Relaxed crystal structures

Nb2WB2 (P4/mbm), relaxed in PBEsol:
{"group": "P4/mbm", "cell": {"a": 6.078, "c": 3.264}, "sites": [["Nb", "4g", 0.1778, 0.6778, 0], ["W", "2b", 0, 0, 0.5], ["B", "4h", 0.3897, 0.8897, 0.5]]}

Nb2WSi2 (P4/mbm), relaxed in r2SCAN:
{"group": "P4/mbm", "cell": {"a": 6.58, "c": 3.529}, "sites": [["Nb", "4g", 0.17, 0.67, 0], ["W", "2b", 0, 0, 0.5], ["Si", "4h", 0.3699, 0.8699, 0.5]]}

Nb2Co2Sn (P4/mbm), relaxed in r2SCAN:
{"group": "P4/mbm", "cell": {"a": 7.045, "c": 3.109}, "sites": [["Nb", "4g", 0.1677, 0.6677, 0], ["Sn", "2b", 0, 0, 0.5], ["Co", "4h", 0.3743, 0.8743, 0.5]]}
